Relaxed structures from a DFT study of these cases:
- tetrakis(ethylmethylamido)hafnium adsorbed on a full inhibitor layer of 3-hexyne (bound by hexyne → C6H9* + ½ H2; 3.2 per nm²) on bare Ru(0001)
- the reaction Hf(NEtMe)4 → C12H31HfN4* + H* (by C-H scission; Hf(NEtMe)4 = tetrakis(ethylmethylamido)hafnium) at a full inhibitor layer of 3-hexyne (bound by hexyne → C6H9* + ½ H2; 3.2 per nm²) on bare Ru(0001)
- the reaction Hf(NEtMe)4 → Hf(NEtMe)3* + NEtMe* (Hf(NEtMe)4 = tetrakis(ethylmethylamido)hafnium) at a full inhibitor layer of 3-hexyne (bound by hexyne → C6H9* + ½ H2; 3.2 per nm²) on bare Ru(0001)
- tetrakis(ethylmethylamido)hafnium adsorbed on a full inhibitor layer of 3-hexyne (bound by hexyne → C6H9* + ½ H2; 3.2 per nm²), less one molecule per cell, on bare Ru(0001)
- the reaction Hf(NEtMe)4 → C12H31HfN4* + H* (by C-H scission; Hf(NEtMe)4 = tetrakis(ethylmethylamido)hafnium) at a full inhibitor layer of 3-hexyne (bound by hexyne → C6H9* + ½ H2; 3.2 per nm²), less one molecule per cell, on bare Ru(0001)
- the reaction Hf(NEtMe)4 → Hf(NEtMe)3* + NEtMe* (Hf(NEtMe)4 = tetrakis(ethylmethylamido)hafnium) at a full inhibitor layer of 3-hexyne (bound by hexyne → C6H9* + ½ H2; 3.2 per nm²), less one molecule per cell, on bare Ru(0001)

They can include metastable forms and reference structures, such as a clean host or a free molecule. Learned potentials proposed many of the starting structures, and made any amorphous part.

A slab (C42H77HfN4Ru100), relaxed in r2SCAN+rVV10 with the first 50 atoms held:
224
Lattice="13.485 0 0 -6.7425 11.6784 0 0 0 30" pbc="T T F"
Ru 0 1.557 6
Ru 2.697 1.557 6
Ru 5.394 1.557 6
Ru 8.091 1.557 6
Ru 10.788 1.557 6
Ru -1.349 3.893 6
Ru 1.348 3.893 6
Ru 4.045 3.893 6
Ru 6.742 3.893 6
Ru 9.439 3.893 6
Ru -2.697 6.229 6
Ru 0 6.229 6
Ru 2.697 6.229 6
Ru 5.394 6.229 6
Ru 8.091 6.229 6
Ru -4.046 8.564 6
Ru -1.349 8.564 6
Ru 1.348 8.564 6
Ru 4.045 8.564 6
Ru 6.742 8.564 6
Ru -5.394 10.9 6
Ru -2.697 10.9 6
Ru 0 10.9 6
Ru 2.697 10.9 6
Ru 5.394 10.9 6
Ru 1.348 0.779 8.126
Ru 4.045 0.779 8.126
Ru 6.742 0.779 8.126
Ru 9.439 0.779 8.126
Ru 12.136 0.779 8.126
Ru 0 3.114 8.126
Ru 2.697 3.114 8.126
Ru 5.394 3.114 8.126
Ru 8.091 3.114 8.126
Ru 10.788 3.114 8.126
Ru -1.349 5.45 8.126
Ru 1.348 5.45 8.126
Ru 4.045 5.45 8.126
Ru 6.742 5.45 8.126
Ru 9.439 5.45 8.126
Ru -2.697 7.786 8.126
Ru 0 7.786 8.126
Ru 2.697 7.786 8.126
Ru 5.394 7.786 8.126
Ru 8.091 7.786 8.126
Ru -4.046 10.121 8.126
Ru -1.349 10.121 8.126
Ru 1.348 10.121 8.126
Ru 4.045 10.121 8.126
Ru 6.742 10.121 8.126
Ru -0.01 1.551 10.238
Ru 8.095 1.559 10.248
Ru 10.789 1.558 10.233
Ru -1.353 3.889 10.237
Ru 1.342 3.902 10.203
Ru 4.044 3.877 10.227
Ru 9.437 3.906 10.231
Ru 0.001 6.24 10.245
Ru 2.701 6.211 10.238
Ru -4.045 8.558 10.211
Ru -1.34 8.57 10.232
Ru 1.359 8.569 10.237
Ru 4.038 8.56 10.236
Ru -2.701 10.897 10.246
Ru 0.011 10.906 10.233
Ru 2.697 10.919 10.247
Ru 5.395 10.896 10.247
Ru 2.701 1.569 10.252
Ru 5.406 1.574 10.254
Ru 6.729 3.877 10.255
Ru -2.695 6.243 10.262
Ru 5.385 6.208 10.269
Ru 8.096 6.235 10.266
Ru 6.739 8.573 10.251
Ru -5.388 10.882 10.252
Ru 4.006 0.75 12.279
Ru 1.364 0.758 12.273
Ru 2.691 3.072 12.328
Ru 8.073 3.13 12.335
Ru 10.743 3.193 12.34
Ru 1.326 5.443 12.267
Ru -1.31 5.468 12.285
Ru 6.748 5.481 12.299
Ru 2.664 7.723 12.349
Ru -2.623 7.757 12.345
Ru 0 7.778 12.342
Ru 5.436 7.775 12.287
Ru -1.343 10.124 12.261
Ru 1.313 10.141 12.345
Ru 6.725 10.152 12.289
Ru 6.777 0.727 12.384
Ru 12.145 0.732 12.382
Ru 9.48 0.827 12.358
Ru 0.031 3.143 12.364
Ru 4.04 5.506 12.389
Ru 9.474 5.513 12.362
Ru 8 7.75 12.379
Ru -4.033 10.141 12.361
Ru 4.062 10.11 12.393
Ru 5.413 3.106 12.726
C -1.317 2.325 13.781
C -4.109 8.505 13.776
C 2.659 9.199 13.809
C 10.896 1.724 13.883
C -3.954 7.101 13.912
C 1.353 8.651 13.897
C 4.217 4.184 14.04
C 6.484 1.97 14.079
C 3.578 2.955 14.117
C 7.133 3.189 14.142
C -0.3 3.014 14.507
C -4.09 9.758 14.494
C 3.722 9.81 14.542
H 5.324 0.267 14.601
C 6.327 0.693 14.622
C 4.272 5.479 14.591
H 7.263 9.952 14.672
H -1.422 4.834 14.8
H 5.257 5.895 14.793
H -1.317 7.999 14.814
H 5.069 8.131 14.82
H 2.791 1.216 15.044
H 0.462 2.376 14.952
H -0.947 9.704 15.011
H -3.153 9.981 15.004
H 3.453 10.75 15.013
H 7.245 5.079 15.123
H 9.471 0.849 15.21
H 9.625 5.387 15.194
H 2.233 5.489 15.244
C -5.316 10.259 15.214
C 10.333 1.507 15.27
C 3.364 2.102 15.339
C -0.652 4.241 15.311
C 9.663 6.474 15.285
C 0.755 8.393 15.275
H 1.208 11.116 15.341
H -5.332 11.35 15.28
C 7.325 4.018 15.378
H 3.058 7.035 15.429
C -0.727 8.706 15.402
C 4.693 9.006 15.365
H 0.214 4.89 15.461
C 3.182 5.959 15.508
H 0.911 7.339 15.521
H 9.941 2.473 15.613
H 5.552 9.613 15.647
C 7.218 0.156 15.716
H 4.328 1.73 15.702
H 8.37 3.884 15.682
H -2.817 6.707 15.658
H 11.923 0.146 15.835
H 7.649 7.113 15.794
H 1.328 8.972 16.011
H 7.757 0.963 16.215
H 1.786 3.371 16.162
H -5.402 9.861 16.234
C 11.348 0.964 16.275
H 5.373 3.848 16.31
H -1.047 3.978 16.304
C 8.621 6.98 16.28
H 4.231 8.648 16.296
H -1.058 8.658 16.443
C 2.663 2.819 16.496
H -0.118 11.319 16.474
H 12.058 1.734 16.58
C 6.421 3.683 16.559
H 3.408 5.723 16.556
H -4.569 7.944 16.695
H 6.533 2.642 16.867
H 3.332 3.527 16.986
H -2.067 10.877 16.95
H 8.499 6.287 17.115
H 10.843 0.592 17.17
H 2.341 2.091 17.245
H 6.668 4.315 17.417
H -3.364 9.796 17.445
H -0.384 6.753 17.574
H -3.565 11.535 17.637
C -2.833 10.719 17.724
H -2.539 5.604 17.764
H 6.858 8.492 17.771
H 4.559 1.645 18.334
H -0.017 9.151 18.279
H 5.837 9.825 18.327
C -0.473 7.056 18.633
H 1.394 8.135 18.604
C 6.496 9.018 18.656
C -2.569 5.939 18.813
H -0.443 11.603 18.76
C 0.35 8.311 18.873
H -5.338 10.377 18.892
N -1.871 7.198 18.997
H 9.864 6.027 19.094
N -2.262 10.588 19.051
H -0.033 6.224 19.211
H 5.895 8.32 19.243
C 4.824 1.366 19.355
H -2.121 5.136 19.42
C -1.332 11.637 19.415
C 7.656 9.587 19.47
H 5.551 2.098 19.715
N -4.823 8.616 19.864
H 0.321 8.609 19.925
Hf -2.787 8.809 19.879
H 3.924 1.44 19.971
H 7.512 6.837 20.138
H 7.239 10.078 20.368
H -0.974 11.428 20.428
C 8.132 7.551 20.696
H 8.948 6.978 21.153
H -0.783 7.14 21.507
H 7.519 7.948 21.522
H -3.304 11.217 21.603
N -2.091 8.76 21.803
H -4.532 10.065 22.141
C -1.099 7.823 22.296
C -3.63 10.599 22.445
H -0.205 8.34 22.679
C -2.538 9.634 22.874
H -1.496 7.217 23.125
H -1.68 10.206 23.266
H -3.893 11.267 23.266
H -2.904 9.029 23.721

A slab (C42H77HfN4Ru100), relaxed in r2SCAN+rVV10 with the first 50 atoms held:
224
Lattice="13.485 0 0 -6.7425 11.6784 0 0 0 30" pbc="T T F"
Ru 0 1.557 6
Ru 2.697 1.557 6
Ru 5.394 1.557 6
Ru 8.091 1.557 6
Ru 10.788 1.557 6
Ru -1.349 3.893 6
Ru 1.348 3.893 6
Ru 4.045 3.893 6
Ru 6.742 3.893 6
Ru 9.439 3.893 6
Ru -2.697 6.229 6
Ru 0 6.229 6
Ru 2.697 6.229 6
Ru 5.394 6.229 6
Ru 8.091 6.229 6
Ru -4.046 8.564 6
Ru -1.349 8.564 6
Ru 1.348 8.564 6
Ru 4.045 8.564 6
Ru 6.742 8.564 6
Ru -5.394 10.9 6
Ru -2.697 10.9 6
Ru 0 10.9 6
Ru 2.697 10.9 6
Ru 5.394 10.9 6
Ru 1.348 0.779 8.126
Ru 4.045 0.779 8.126
Ru 6.742 0.779 8.126
Ru 9.439 0.779 8.126
Ru 12.136 0.779 8.126
Ru 0 3.114 8.126
Ru 2.697 3.114 8.126
Ru 5.394 3.114 8.126
Ru 8.091 3.114 8.126
Ru 10.788 3.114 8.126
Ru -1.349 5.45 8.126
Ru 1.348 5.45 8.126
Ru 4.045 5.45 8.126
Ru 6.742 5.45 8.126
Ru 9.439 5.45 8.126
Ru -2.697 7.786 8.126
Ru 0 7.786 8.126
Ru 2.697 7.786 8.126
Ru 5.394 7.786 8.126
Ru 8.091 7.786 8.126
Ru -4.046 10.121 8.126
Ru -1.349 10.121 8.126
Ru 1.348 10.121 8.126
Ru 4.045 10.121 8.126
Ru 6.742 10.121 8.126
Ru -0.01 1.551 10.239
Ru 10.791 1.558 10.232
Ru -1.352 3.889 10.236
Ru 1.341 3.902 10.202
Ru 4.044 3.878 10.226
Ru 9.437 3.905 10.231
Ru 0.001 6.24 10.247
Ru 2.7 6.211 10.238
Ru -4.044 8.559 10.212
Ru -1.338 8.571 10.234
Ru 1.357 8.569 10.238
Ru 4.039 8.56 10.236
Ru -2.701 10.896 10.247
Ru 0.01 10.907 10.235
Ru 2.698 10.918 10.249
Ru 5.395 10.894 10.246
Ru 2.702 1.568 10.253
Ru 5.407 1.575 10.255
Ru 8.094 1.559 10.251
Ru 6.73 3.877 10.253
Ru -2.694 6.242 10.26
Ru 5.385 6.208 10.269
Ru 8.097 6.234 10.265
Ru 6.74 8.572 10.252
Ru -5.387 10.882 10.253
Ru 4.007 0.747 12.281
Ru 1.364 0.756 12.274
Ru 2.692 3.073 12.323
Ru 8.073 3.134 12.335
Ru 10.746 3.196 12.338
Ru 1.325 5.442 12.267
Ru -1.31 5.469 12.286
Ru 6.748 5.481 12.298
Ru 2.665 7.725 12.348
Ru -2.62 7.759 12.342
Ru 0 7.779 12.349
Ru 5.437 7.776 12.288
Ru -1.345 10.125 12.264
Ru 1.313 10.144 12.35
Ru 6.725 10.151 12.291
Ru 6.783 0.73 12.389
Ru 12.148 0.73 12.38
Ru 9.478 0.827 12.355
Ru 0.031 3.142 12.364
Ru 4.037 5.508 12.386
Ru 9.474 5.51 12.357
Ru 8.001 7.747 12.376
Ru -4.034 10.14 12.365
Ru 4.061 10.108 12.396
Ru 5.408 3.112 12.722
C -1.307 2.311 13.783
C -4.104 8.485 13.774
C 2.658 9.199 13.81
C 10.898 1.731 13.874
C -3.952 7.08 13.903
C 1.35 8.651 13.9
C 4.211 4.187 14.041
C 6.474 1.992 14.079
C 3.565 2.961 14.116
C 7.129 3.21 14.138
C -0.287 2.996 14.509
C -4.096 9.734 14.495
C 3.717 9.815 14.545
H 5.349 0.266 14.602
C 6.335 0.728 14.648
C 4.263 5.483 14.591
H 7.253 9.916 14.652
H -1.421 4.802 14.81
H 5.246 5.906 14.786
H 0.476 2.357 14.949
H -1.35 8.121 14.907
H 5.074 8.145 14.852
H 2.78 1.218 15.036
H -0.868 9.804 15.043
H -3.166 9.961 15.017
H 3.441 10.757 15.009
H 7.253 5.105 15.11
H 9.465 0.826 15.164
C 10.311 1.504 15.247
H 9.624 5.349 15.157
H 2.225 5.482 15.247
C -5.333 10.199 15.218
C 3.356 2.101 15.334
C -0.641 4.219 15.317
C 9.71 6.433 15.258
C 0.762 8.398 15.286
H -5.352 11.287 15.334
C 7.317 4.043 15.372
H 3.042 7.033 15.427
C 4.681 9.019 15.387
H 0.22 4.877 15.455
C 3.173 5.958 15.509
H 0.855 7.332 15.509
C -0.694 8.805 15.452
H 1.112 11.101 15.502
H 9.889 2.46 15.582
H -2.738 6.612 15.563
H 4.323 1.726 15.684
H 8.359 3.901 15.685
H 5.531 9.634 15.679
C 7.203 0.254 15.785
H 11.901 0.161 15.854
H 7.743 7.052 15.946
H 1.384 8.927 16.021
H 7.827 1.064 16.16
H 1.785 3.356 16.193
H -5.429 9.749 16.217
C 11.312 0.98 16.273
H 5.359 3.901 16.293
H -1.024 3.954 16.314
C 8.762 6.956 16.331
H 4.204 8.662 16.31
C 2.67 2.806 16.508
H -0.981 8.811 16.508
H 12.011 1.756 16.585
C 6.402 3.729 16.551
H 3.4 5.727 16.557
H -0.164 11.587 16.613
H -4.411 7.943 16.681
H -2.198 10.99 16.813
H 6.503 2.69 16.87
H 3.343 3.511 16.995
H 10.794 0.613 17.163
H 8.749 6.29 17.196
H 2.364 2.067 17.253
H 6.652 4.369 17.401
H -3.84 10.964 17.453
H -2.071 7.282 17.571
C -2.794 11.104 17.731
H -5.986 11.408 17.789
H -2.473 5.603 17.898
H -0.023 5.932 17.88
H 6.473 8.497 17.969
H 4.066 0.467 18.064
H -0.353 10.113 18.3
H 5.936 10.74 18.261
C -2.054 6.517 18.353
C 6.824 11.253 18.633
C -0.603 6.255 18.749
N -2.415 10.14 18.739
H 7.261 7.212 18.882
H -0.233 0.553 19.004
C 6.886 8.235 18.953
H -0.144 7.166 19.142
H 5.957 0.739 19.223
C -1.026 10.25 19.163
N -2.914 6.96 19.437
N 7.95 9.121 19.371
H -0.521 5.476 19.509
H 6.054 8.242 19.672
C -5.99 10.454 19.746
H 9.704 5.072 19.849
Hf -3.573 8.852 19.817
H -0.804 9.412 19.839
C -0.674 11.551 19.879
H -5.121 11.028 20.115
H 0.362 11.53 20.224
C -3.258 5.894 20.362
H 6.799 10.389 20.6
H 5.416 0.013 20.744
H -2.382 5.463 20.864
H 9.563 6.269 21.147
H -1.418 8.141 21.726
N -3.266 9.135 21.821
H 2.998 0.146 22.307
H -5.179 9.775 22.328
C -1.996 8.762 22.418
H -1.367 9.623 22.686
C -4.176 9.753 22.768
C -3.785 11.171 23.181
H -2.148 8.169 23.332
H -4.253 9.124 23.67
H -2.806 11.192 23.662
H -4.509 11.584 23.887

A slab (C42H77HfN4Ru100), relaxed in r2SCAN+rVV10 with the first 50 atoms held:
224
Lattice="13.485 0 0 -6.7425 11.6784 0 0 0 30" pbc="T T F"
Ru 0 1.557 6
Ru 2.697 1.557 6
Ru 5.394 1.557 6
Ru 8.091 1.557 6
Ru 10.788 1.557 6
Ru -1.349 3.893 6
Ru 1.348 3.893 6
Ru 4.045 3.893 6
Ru 6.742 3.893 6
Ru 9.439 3.893 6
Ru -2.697 6.229 6
Ru 0 6.229 6
Ru 2.697 6.229 6
Ru 5.394 6.229 6
Ru 8.091 6.229 6
Ru -4.046 8.564 6
Ru -1.349 8.564 6
Ru 1.348 8.564 6
Ru 4.045 8.564 6
Ru 6.742 8.564 6
Ru -5.394 10.9 6
Ru -2.697 10.9 6
Ru 0 10.9 6
Ru 2.697 10.9 6
Ru 5.394 10.9 6
Ru 1.348 0.779 8.126
Ru 4.045 0.779 8.126
Ru 6.742 0.779 8.126
Ru 9.439 0.779 8.126
Ru 12.136 0.779 8.126
Ru 0 3.114 8.126
Ru 2.697 3.114 8.126
Ru 5.394 3.114 8.126
Ru 8.091 3.114 8.126
Ru 10.788 3.114 8.126
Ru -1.349 5.45 8.126
Ru 1.348 5.45 8.126
Ru 4.045 5.45 8.126
Ru 6.742 5.45 8.126
Ru 9.439 5.45 8.126
Ru -2.697 7.786 8.126
Ru 0 7.786 8.126
Ru 2.697 7.786 8.126
Ru 5.394 7.786 8.126
Ru 8.091 7.786 8.126
Ru -4.046 10.121 8.126
Ru -1.349 10.121 8.126
Ru 1.348 10.121 8.126
Ru 4.045 10.121 8.126
Ru 6.742 10.121 8.126
Ru -0.01 1.572 10.245
Ru 8.085 1.569 10.245
Ru 10.786 1.576 10.229
Ru 1.338 3.898 10.21
Ru 4.051 3.881 10.223
Ru 9.45 3.911 10.246
Ru -4.044 8.564 10.21
Ru -1.357 8.553 10.247
Ru 1.359 8.568 10.227
Ru 4.036 8.556 10.226
Ru 6.733 8.574 10.22
Ru -2.7 10.896 10.249
Ru 0.009 10.902 10.234
Ru 2.702 10.912 10.231
Ru 5.402 10.877 10.209
Ru 2.707 1.573 10.251
Ru 5.411 1.574 10.254
Ru -1.338 3.906 10.258
Ru 6.735 3.876 10.254
Ru -2.695 6.235 10.258
Ru -0.024 6.234 10.262
Ru 2.712 6.205 10.251
Ru 5.385 6.209 10.272
Ru 8.101 6.237 10.265
Ru -5.392 10.883 10.255
Ru 12.083 0.733 12.287
Ru 1.362 0.759 12.267
Ru 4.031 0.761 12.275
Ru 9.445 0.793 12.289
Ru 2.741 3.074 12.318
Ru 8.105 3.132 12.336
Ru 1.343 5.433 12.271
Ru 6.766 5.485 12.294
Ru 9.449 5.481 12.347
Ru 2.657 7.723 12.344
Ru 0.046 7.823 12.322
Ru 5.441 7.774 12.278
Ru -1.333 10.132 12.267
Ru 1.332 10.135 12.335
Ru 6.73 10.108 12.268
Ru 6.788 0.719 12.378
Ru 0.06 3.053 12.399
Ru 10.797 3.162 12.354
Ru 4.049 5.498 12.404
Ru -2.69 7.773 12.427
Ru 8.05 7.77 12.352
Ru 4.085 10.111 12.371
Ru -4.022 10.173 12.363
Ru -1.257 5.409 12.454
Ru 5.462 3.101 12.702
H -1.348 7.071 13.319
C -4.061 8.706 13.812
C 2.728 9.194 13.793
C -0.99 1.789 13.928
C 1.406 8.697 13.918
C 11.125 1.957 13.962
C 4.231 4.15 14.017
C -4.19 7.319 13.994
C 6.545 1.994 14.082
C 3.715 2.864 14.073
C 7.182 3.219 14.146
H 1 1.164 14.274
C 0.268 1.978 14.475
C -0.397 5.33 14.482
H 0.356 6.124 14.534
C 3.806 9.791 14.515
C -3.943 9.952 14.522
H 5.472 0.241 14.596
C 6.443 0.722 14.635
H 9.551 0.681 14.632
H 0.127 4.392 14.634
C 4.246 5.433 14.603
H 5.094 8.065 14.675
H 5.213 5.876 14.814
H -0.781 9.894 14.897
H -2.952 10.123 14.944
H 7.463 10.414 14.901
H 3.857 0.94 14.993
C 10.18 1.499 15.03
H 7.427 5.139 14.957
H 3.552 10.704 15.043
H 6.95 7.009 15.148
H 9.465 2.301 15.195
H -2.142 6.305 15.246
H -1.295 8.236 15.167
C 3.57 1.962 15.263
C 7.178 4.147 15.326
H 2.224 5.33 15.296
C 0.851 8.547 15.323
C 4.797 8.945 15.262
C 9.094 6.845 15.42
C -5.043 10.516 15.382
H 2.507 1.878 15.463
H 9.266 5.775 15.504
H 2.978 6.91 15.512
C -0.59 8.997 15.493
H 5.701 9.51 15.489
H 1.197 11.087 15.506
C -1.426 5.573 15.6
C 3.156 5.836 15.551
H 0.925 7.506 15.648
H -4.873 11.575 15.573
H 6.159 4.214 15.714
H -1.994 4.634 15.744
C 7.308 0.256 15.777
C 0.423 2.542 15.861
C 7.696 7.221 15.915
H 1.253 3.239 15.967
H 1.503 9.116 15.996
H 7.956 1.051 16.131
H -0.491 3.062 16.131
H -3.651 7.344 16.061
H 7.631 8.284 16.12
H 11.654 0.369 16.163
H 9.148 3.828 16.239
H 4.385 8.573 16.212
C 10.829 1.064 16.338
H 5.352 2.373 16.447
H -5.081 10.028 16.363
C 8.09 3.818 16.508
H -0.792 9.245 16.539
H 0.567 1.731 16.585
C 4.267 2.381 16.551
H 3.418 5.582 16.588
H -0.067 11.618 16.613
H 7.435 6.681 16.827
H 11.229 1.932 16.869
H 7.856 2.847 16.947
H 3.962 3.386 16.852
N -0.919 6.069 16.878
H 10.104 0.577 16.996
H 0.989 5.118 16.951
H 7.946 4.568 17.289
H 4.002 1.693 17.358
H -3.065 10.555 17.382
C 0.071 5.225 17.535
H -0.307 4.225 17.787
H 1.649 10.169 17.889
H 1.786 7.612 17.976
H -4.915 8.969 18.136
H 3.27 9.517 18.181
H -1.538 10.334 18.245
H 10.629 4.768 18.332
C -2.609 10.118 18.283
N -2.841 8.688 18.378
H 0.396 5.671 18.493
Hf -1.364 7.263 18.48
H 9.067 7.325 18.47
C 2.265 9.613 18.6
C -4.217 8.368 18.738
C 1.666 8.233 18.869
H -3.011 10.664 19.148
N 0.256 8.254 19.219
C 10.704 4.745 19.428
H 2.345 10.207 19.512
H 8.819 3.699 19.608
H -2.195 3.842 19.678
H 2.25 7.749 19.671
H 8.683 5.457 19.778
N -2.069 5.937 19.867
C 9.303 4.59 20.015
C -4.531 8.562 20.219
H 0.185 10.115 20.261
H 7.908 8.326 20.43
C -0.032 9.048 20.402
H -4.353 9.591 20.537
H -1.096 8.979 20.659
H -3.902 7.901 20.819
H 9.332 4.483 21.1
C -1.761 5.918 21.281
H 0.541 8.704 21.276
H -1.107 6.752 21.543
H -1.24 4.99 21.566
H -2.654 5.995 21.917

A slab (C42H77HfN4Ru100), relaxed in r2SCAN+rVV10 with the first 50 atoms held:
224
Lattice="13.485 0 0 -6.7425 11.6784 0 0 0 30" pbc="T T F"
Ru 0 1.557 6
Ru 2.697 1.557 6
Ru 5.394 1.557 6
Ru 8.091 1.557 6
Ru 10.788 1.557 6
Ru -1.349 3.893 6
Ru 1.348 3.893 6
Ru 4.045 3.893 6
Ru 6.742 3.893 6
Ru 9.439 3.893 6
Ru -2.697 6.229 6
Ru 0 6.229 6
Ru 2.697 6.229 6
Ru 5.394 6.229 6
Ru 8.091 6.229 6
Ru -4.046 8.564 6
Ru -1.349 8.564 6
Ru 1.348 8.564 6
Ru 4.045 8.564 6
Ru 6.742 8.564 6
Ru -5.394 10.9 6
Ru -2.697 10.9 6
Ru 0 10.9 6
Ru 2.697 10.9 6
Ru 5.394 10.9 6
Ru 1.348 0.779 8.126
Ru 4.045 0.779 8.126
Ru 6.742 0.779 8.126
Ru 9.439 0.779 8.126
Ru 12.136 0.779 8.126
Ru 0 3.114 8.126
Ru 2.697 3.114 8.126
Ru 5.394 3.114 8.126
Ru 8.091 3.114 8.126
Ru 10.788 3.114 8.126
Ru -1.349 5.45 8.126
Ru 1.348 5.45 8.126
Ru 4.045 5.45 8.126
Ru 6.742 5.45 8.126
Ru 9.439 5.45 8.126
Ru -2.697 7.786 8.126
Ru 0 7.786 8.126
Ru 2.697 7.786 8.126
Ru 5.394 7.786 8.126
Ru 8.091 7.786 8.126
Ru -4.046 10.121 8.126
Ru -1.349 10.121 8.126
Ru 1.348 10.121 8.126
Ru 4.045 10.121 8.126
Ru 6.742 10.121 8.126
Ru -0.011 1.564 10.233
Ru 5.409 1.573 10.248
Ru 8.084 1.574 10.239
Ru 10.785 1.571 10.227
Ru -1.345 3.898 10.235
Ru 1.346 3.893 10.206
Ru 4.052 3.879 10.225
Ru 9.446 3.91 10.239
Ru -4.037 8.56 10.214
Ru 1.357 8.563 10.247
Ru 4.034 8.556 10.229
Ru 6.734 8.58 10.233
Ru -2.699 10.898 10.247
Ru 0.009 10.901 10.232
Ru 2.698 10.906 10.226
Ru 5.403 10.888 10.218
Ru 2.712 1.571 10.251
Ru 6.732 3.875 10.258
Ru -2.699 6.225 10.252
Ru -0.021 6.227 10.253
Ru 2.707 6.212 10.257
Ru 5.384 6.213 10.265
Ru 8.101 6.232 10.267
Ru -1.344 8.561 10.259
Ru -5.387 10.885 10.258
Ru 12.039 0.743 12.323
Ru 1.374 0.766 12.275
Ru 4.024 0.751 12.273
Ru 9.428 0.774 12.272
Ru 2.746 3.082 12.325
Ru 1.337 5.426 12.27
Ru 6.749 5.494 12.293
Ru 0.015 7.772 12.345
Ru 5.446 7.783 12.277
Ru 8.019 7.773 12.343
Ru -1.334 10.134 12.265
Ru 1.326 10.144 12.337
Ru 6.733 10.122 12.272
Ru 6.785 0.726 12.373
Ru 0.073 3.055 12.353
Ru 8.08 3.122 12.374
Ru 10.828 3.126 12.37
Ru -1.284 5.445 12.37
Ru 4.051 5.516 12.392
Ru 9.447 5.574 12.407
Ru 2.672 7.735 12.363
Ru -2.619 7.759 12.365
Ru -4.015 10.149 12.351
Ru 4.087 10.126 12.369
Ru 5.44 3.106 12.729
H 9.482 3.942 13.322
C -4.033 8.571 13.746
C 2.746 9.242 13.801
C -0.907 1.828 13.909
C 1.432 8.742 13.923
C 11.229 2.039 14.038
C 4.235 4.223 14.032
C 9.336 7.166 13.975
C 6.481 1.938 14.089
C 3.678 2.958 14.127
H 1.092 1.179 14.236
C 7.142 3.142 14.18
C 0.401 2.06 14.328
C -0.425 5.734 14.332
H -0.053 6.763 14.373
H 0.469 5.097 14.478
C -3.935 9.81 14.485
C 3.789 9.911 14.515
H 5.45 0.141 14.578
C 6.409 0.652 14.616
C 4.295 5.52 14.584
H 5.275 5.956 14.743
H 5.165 8.269 14.81
H 7.465 10.263 14.82
H -0.795 9.887 14.903
H -2.955 9.98 14.932
H 9.523 1.202 14.976
H 3.484 10.852 14.973
H 6.993 6.683 15.066
H -1.267 8.215 15.128
H 8.107 4.679 15.225
H 4.324 1.312 15.313
C 10.387 1.81 15.255
H 2.28 5.581 15.313
H -2.23 6.253 15.272
C 0.873 8.593 15.331
C 4.79 9.151 15.342
C -5.054 10.362 15.328
H 2.638 1.613 15.408
C 3.599 2.122 15.378
C 7.282 3.998 15.403
C 9.106 6.83 15.447
H 1.253 11.059 15.361
H 9.96 2.784 15.521
H 1.5 3.507 15.502
H 6.392 4.623 15.477
C -1.391 5.62 15.529
C 3.252 6.02 15.54
H 3.15 7.1 15.467
C -0.585 8.987 15.484
H -4.892 11.422 15.529
C 0.644 2.842 15.581
H -1.793 4.594 15.597
H 5.648 9.779 15.581
C 7.338 0.178 15.703
H 9.388 5.801 15.668
H 1.001 7.563 15.673
H -0.24 3.437 15.77
C 7.652 7.078 15.839
H 7.438 8.139 15.916
H 1.496 9.201 15.994
H 7.959 0.989 16.064
H -3.728 7.472 16.057
H 11.692 0.327 16.159
H 4.355 8.808 16.292
H -5.119 9.863 16.302
H 0.797 2.186 16.447
C 11.114 1.206 16.451
H -0.818 9.205 16.531
H 4.744 3.467 16.643
H 3.514 5.776 16.578
H 0.02 11.476 16.552
C 3.836 2.866 16.69
C 7.461 3.324 16.764
N -0.901 6.076 16.826
H 7.409 6.601 16.792
H 11.806 1.927 16.892
H 8.435 2.847 16.874
H 3.013 3.536 16.936
H 1.043 5.186 16.896
H 6.693 2.574 16.956
H 10.404 0.905 17.227
H -3.177 10.496 17.401
H 3.943 2.152 17.512
H 7.383 4.084 17.545
C 0.111 5.244 17.465
H -0.236 4.224 17.68
H 1.617 10.192 17.926
H 1.773 7.639 17.99
H -4.965 8.823 18.061
H -1.625 10.291 18.224
H 10.706 4.653 18.272
H 3.235 9.557 18.266
C -2.69 10.052 18.283
H 0.406 5.669 18.443
H 9.069 7.2 18.416
N -2.888 8.616 18.351
Hf -1.38 7.225 18.451
C -4.259 8.251 18.683
C 2.216 9.636 18.652
C 1.628 8.246 18.89
N 0.212 8.244 19.214
H -3.083 10.572 19.168
C 10.765 4.639 19.369
H 8.919 3.522 19.537
H -2.107 3.76 19.634
H 2.259 10.221 19.572
H 8.711 5.276 19.673
H 2.202 7.757 19.695
N -2.06 5.859 19.812
C 9.361 4.438 19.935
C -4.615 8.436 20.155
H 7.829 8.158 20.342
H 0.093 10.093 20.272
C -0.107 9.022 20.401
H -4.488 9.472 20.474
H -1.173 8.931 20.642
H -3.975 7.803 20.773
H 9.376 4.352 21.022
C -1.774 5.855 21.231
H 0.46 8.679 21.279
H -1.223 4.948 21.527
H -1.156 6.713 21.502
H -2.679 5.899 21.853
